Relaxed structures: V4InAlC2

One point defect at a time was put into V4InAlC2: C vacancy; In-on-Al antisite; Al-on-V antisite (site 2 of 2). The perfect cell has 32 atoms. Its lattice was held, and the atoms relaxed.

A neutral C vacancy in V4InAlC2 (P-6m2), 32-atom cell, relaxed in r2SCAN:
{"group": "P3m1", "cell": {"a": 5.898, "c": 13.322}, "sites": [["Al", "1c", "2/3", "1/3", 0.4974], ["Al", "3d", 0.1671, 0.3343, 0.4998], ["C", "1b", "1/3", "2/3", 0.7435], ["C", "3d", 0.3327, 0.1663, 0.256], ["C", "3d", 0.3334, 0.1667, 0.7428], ["In", "1a", 0, 0, 0.0062], ["In", "3d", 0.5004, 0.0007, 0.999], ["V", "1a", 0, 0, 0.337], ["V", "1a", 0, 0, 0.6608], ["V", "1c", "2/3", "1/3", 0.1778], ["V", "1c", "2/3", "1/3", 0.8232], ["V", "3d", 0.0009, 0.5004, 0.3386], ["V", "3d", 0.1659, 0.3318, 0.8237], ["V", "3d", 0.1759, 0.3518, 0.179], ["V", "3d", 0.5001, 0.0001, 0.6603]]}

A neutral C vacancy in V4InAlC2 (P-6m2), 32-atom cell, relaxed in PBEsol:
{"group": "P3m1", "cell": {"a": 5.871, "c": 13.225}, "sites": [["Al", "1b", "1/3", "2/3", 0.4976], ["Al", "3d", 0.3323, 0.1662, 0.4997], ["C", "1a", 0, 0, 0.7436], ["C", "3d", 0, 0.5, 0.7431], ["C", "3d", 0.5003, 0.0005, 0.2559], ["In", "1c", "2/3", "1/3", 0.0052], ["In", "3d", 0.1669, 0.3339, 0.9993], ["V", "1b", "1/3", "2/3", 0.1774], ["V", "1b", "1/3", "2/3", 0.8236], ["V", "1c", "2/3", "1/3", 0.3367], ["V", "1c", "2/3", "1/3", 0.6614], ["V", "3d", 0.1664, 0.3328, 0.3385], ["V", "3d", 0.1667, 0.3334, 0.6608], ["V", "3d", 0.3193, 0.1596, 0.1778], ["V", "3d", 0.3345, 0.1672, 0.8241]]}

A neutral In-on-Al antisite in V4InAlC2 (P-6m2), 32-atom cell, relaxed in r2SCAN:
{"group": "P-6m2", "cell": {"a": 5.898, "c": 13.322}, "sites": [["Al", "3k", 0.5013, 0.0027, 0.5], ["C", "2i", "2/3", "1/3", 0.2539], ["C", "6n", 0.1668, 0.3337, 0.2553], ["In", "1b", 0, 0, 0.5], ["In", "1c", "1/3", "2/3", 0], ["In", "3j", 0.3331, 0.1666, 0], ["V", "2g", 0, 0, 0.1751], ["V", "2h", "1/3", "2/3", 0.338], ["V", "6n", 0.0012, 0.5006, 0.1747], ["V", "6n", 0.3368, 0.1684, 0.3358]]}

A neutral In-on-Al antisite in V4InAlC2 (P-6m2), 32-atom cell, relaxed in PBEsol:
{"group": "P-6m2", "cell": {"a": 5.871, "c": 13.225}, "sites": [["Al", "3k", 0.1677, 0.3354, 0.5], ["C", "2h", "1/3", "2/3", 0.2537], ["C", "6n", 0.333, 0.1665, 0.2551], ["In", "1a", 0, 0, 0], ["In", "1f", "2/3", "1/3", 0.5], ["In", "3j", 0.5001, 0.0002, 0], ["V", "2g", 0, 0, 0.3374], ["V", "2i", "2/3", "1/3", 0.1748], ["V", "6n", 0.0033, 0.5016, 0.3356], ["V", "6n", 0.1661, 0.3323, 0.1744]]}

A neutral Al-on-V antisite (site 2 of 2) in V4InAlC2 (P-6m2), 32-atom cell, relaxed in r2SCAN:
{"group": "P3m1", "cell": {"a": 5.898, "c": 13.322}, "sites": [["Al", "1a", 0, 0, 0.1759], ["Al", "1a", 0, 0, 0.5001], ["Al", "3d", 0.5009, 0.0017, 0.5003], ["C", "1c", "2/3", "1/3", 0.2554], ["C", "1c", "2/3", "1/3", 0.7429], ["C", "3d", 0.1666, 0.3331, 0.7428], ["C", "3d", 0.1687, 0.3374, 0.258], ["In", "1b", "1/3", "2/3", 0.0004], ["In", "3d", 0.3351, 0.1676, 0.9974], ["V", "1a", 0, 0, 0.8239], ["V", "1b", "1/3", "2/3", 0.3433], ["V", "1b", "1/3", "2/3", 0.66], ["V", "3d", 0.0011, 0.5005, 0.8227], ["V", "3d", 0.0056, 0.5028, 0.178], ["V", "3d", 0.3329, 0.1664, 0.6607], ["V", "3d", 0.3336, 0.1668, 0.3393]]}

A neutral Al-on-V antisite (site 2 of 2) in V4InAlC2 (P-6m2), 32-atom cell, relaxed in PBEsol:
{"group": "P3m1", "cell": {"a": 5.871, "c": 13.225}, "sites": [["Al", "1a", 0, 0, 0.175], ["Al", "1a", 0, 0, 0.5003], ["Al", "3d", 0.5007, 0.0015, 0.5003], ["C", "1c", "2/3", "1/3", 0.2554], ["C", "1c", "2/3", "1/3", 0.743], ["C", "3d", 0.1666, 0.3331, 0.743], ["C", "3d", 0.1685, 0.337, 0.2579], ["In", "1b", "1/3", "2/3", 0.0004], ["In", "3d", 0.3354, 0.1677, 0.9974], ["V", "1a", 0, 0, 0.824], ["V", "1b", "1/3", "2/3", 0.3429], ["V", "1b", "1/3", "2/3", 0.6604], ["V", "3d", 0.001, 0.5005, 0.8231], ["V", "3d", 0.0054, 0.5027, 0.1778], ["V", "3d", 0.3329, 0.1665, 0.6611], ["V", "3d", 0.3337, 0.1668, 0.339]]}
